Relaxed structures from a DFT study of one impact of a neutral 5 eV Cl atom on bare Si(100), with buckled dimers (p(2×2)); incident along the normal, aimed at a point 0.1 Å from the highest Si atom, on a line that passes 0.10 Å from Si at the top and 1.82 Å from Si 1.4 Å below the top

They can include metastable forms, forms that only their symmetry keeps from distorting, and reference structures, such as a clean host or a free molecule. Many lattices were held, and may come from another functional. Learned potentials proposed many of the starting structures, and made any amorphous part.

A slab after an impact (1 Cl, 32 H and 144 Si atoms, net moment 1 μB), relaxed in r2SCAN with the first 64 atoms held:
177
Lattice="10.8715 10.8715 0 -10.8715 10.8715 0 0 0 25.9" pbc="T T F"
H -1.903 3.509 2
H 3.515 3.532 2.007
H -0.791 4.62 2
H 4.622 4.638 2.007
H -4.622 6.233 2.007
H 0.791 6.251 2
H -3.515 7.339 2.007
H 1.903 7.362 2
H -7.338 8.945 2
H 3.533 8.945 2
H -1.92 8.968 2.007
H 8.951 8.968 2.007
H -6.227 10.056 2
H -0.814 10.074 2.007
H 4.644 10.056 2
H 10.057 10.074 2.007
H -10.057 11.669 2.007
H -4.644 11.687 2
H 0.814 11.669 2.007
H 6.227 11.687 2
H -8.951 12.775 2.007
H -3.533 12.798 2
H 1.92 12.775 2.007
H 7.338 12.798 2
H -1.903 14.381 2
H 3.515 14.404 2.007
H -0.791 15.492 2
H 4.621 15.51 2.007
H -4.622 17.105 2.007
H 0.791 17.123 2
H -3.515 18.211 2.007
H 1.903 18.234 2
Si 0 0 2.928
Si -2.718 2.718 2.928
Si 2.718 2.718 2.928
Si -5.436 5.436 2.928
Si 0 5.436 2.928
Si 5.436 5.436 2.928
Si -8.154 8.154 2.928
Si -2.718 8.154 2.928
Si 2.718 8.154 2.928
Si 8.154 8.154 2.928
Si -5.436 10.872 2.928
Si 0 10.872 2.928
Si 5.436 10.872 2.928
Si -2.718 13.589 2.928
Si 2.718 13.589 2.928
Si 0 16.307 2.928
Si -1.359 1.359 4.287
Si -4.077 4.077 4.287
Si 1.359 4.077 4.287
Si -6.795 6.795 4.287
Si -1.359 6.795 4.287
Si 4.077 6.795 4.287
Si -9.513 9.513 4.287
Si -4.077 9.513 4.287
Si 1.359 9.513 4.287
Si 6.795 9.513 4.287
Si -6.795 12.231 4.287
Si -1.359 12.231 4.287
Si 4.077 12.231 4.287
Si -4.077 14.948 4.287
Si 1.359 14.948 4.287
Si -1.359 17.666 4.287
Si -2.718 5.436 5.623
Si 0.003 8.15 5.624
Si -8.159 10.874 5.623
Si 2.716 10.873 5.623
Si -5.437 13.592 5.625
Si 5.441 13.586 5.622
Si -2.723 16.31 5.623
Si 0.005 19.023 5.62
Si -0.002 2.72 5.659
Si 2.718 5.436 5.661
Si -5.438 8.155 5.656
Si 5.433 8.155 5.661
Si -2.718 10.87 5.657
Si 8.157 10.868 5.66
Si -0.003 13.591 5.657
Si 2.721 16.305 5.656
Si -1.378 4.099 6.999
Si -4.057 6.778 6.989
Si 1.34 6.813 7.002
Si -6.821 9.529 6.988
Si -1.34 9.489 6.991
Si 4.054 9.535 6.996
Si -9.5 12.209 6.998
Si -4.102 12.247 6.991
Si 1.374 12.209 6.992
Si 6.78 12.249 6.997
Si -6.776 14.933 7.003
Si 4.101 14.926 6.99
Si -1.385 14.969 6.991
Si -4.061 17.646 6.998
Si 1.341 17.682 6.99
Si -1.333 20.36 6.991
Si -5.385 5.389 8.34
Si -2.7 8.132 8.345
Si 0.044 10.819 8.344
Si -5.492 10.915 8.34
Si 5.392 10.917 8.347
Si -8.142 13.57 8.349
Si -2.745 13.608 8.341
Si 2.737 13.57 8.337
Si -0.049 16.355 8.339
Si -2.692 19.003 8.338
Si 2.695 19.043 8.344
Si -2.731 2.734 8.354
Si -0.05 5.484 8.357
Si 2.701 8.175 8.355
Si -5.397 16.271 8.366
Si 0.046 21.688 8.358
Si 1.337 4.091 9.604
Si 4.093 6.798 9.628
Si -4.1 9.529 9.582
Si 6.795 9.533 9.583
Si -1.348 12.21 9.581
Si 9.528 12.206 9.613
Si 1.341 14.965 9.582
Si 4.093 17.645 9.582
Si -4.054 4.065 9.802
Si -1.386 6.814 9.817
Si 1.367 9.489 9.81
Si -6.826 12.236 9.803
Si 4.057 12.253 9.8
Si -4.063 14.926 9.809
Si -1.369 17.684 9.802
Si 1.377 20.355 9.818
Si 0.004 2.715 10.933
Si 2.694 5.459 10.929
Si -5.438 8.15 10.905
Si 5.461 8.173 10.928
Si 8.166 10.838 10.92
Si -2.724 10.871 10.905
Si -0.004 13.588 10.9
Si 2.715 16.306 10.906
Si -2.723 5.433 11.219
Si -0.013 8.155 11.22
Si -8.156 10.863 11.22
Si 2.701 10.889 11.194
Si -5.435 13.562 11.194
Si 5.424 13.611 11.191
Si -2.704 16.297 11.195
Si -0.004 19.021 11.22
Si 4.01 4.148 12.402
Si -4.237 6.801 12.446
Si 6.738 6.871 12.416
Si -6.64 9.499 12.445
Si 4.173 9.487 12.411
Si -1.369 9.675 12.447
Si -4.081 12.062 12.447
Si 6.839 12.147 12.407
Si 1.193 12.239 12.439
Si -1.201 14.939 12.437
Si 4.074 15.113 12.447
Si 1.36 17.505 12.445
Si 1.194 1.333 12.474
Si -1.214 4.07 12.462
Si 1.345 6.644 12.456
Si 9.475 9.633 12.453
Si -1.966 1.996 13.173
Si 1.949 3.399 13.181
Si -3.423 8.859 13.175
Si -2.026 12.887 13.168
Si 2.018 14.291 13.166
Si 3.417 18.316 13.177
Si 3.269 7.577 13.357
Si 4.892 5.984 13.527
Si 7.687 8.651 13.618
Si 5.989 10.34 13.6
Si 0.427 4.991 13.887
Si -5.886 5.891 13.889
Si -4.991 10.412 13.889
Si -0.461 11.332 13.882
Si 10.42 11.271 13.889
Si 0.455 15.845 13.876
Cl -2.678 18.974 15.56
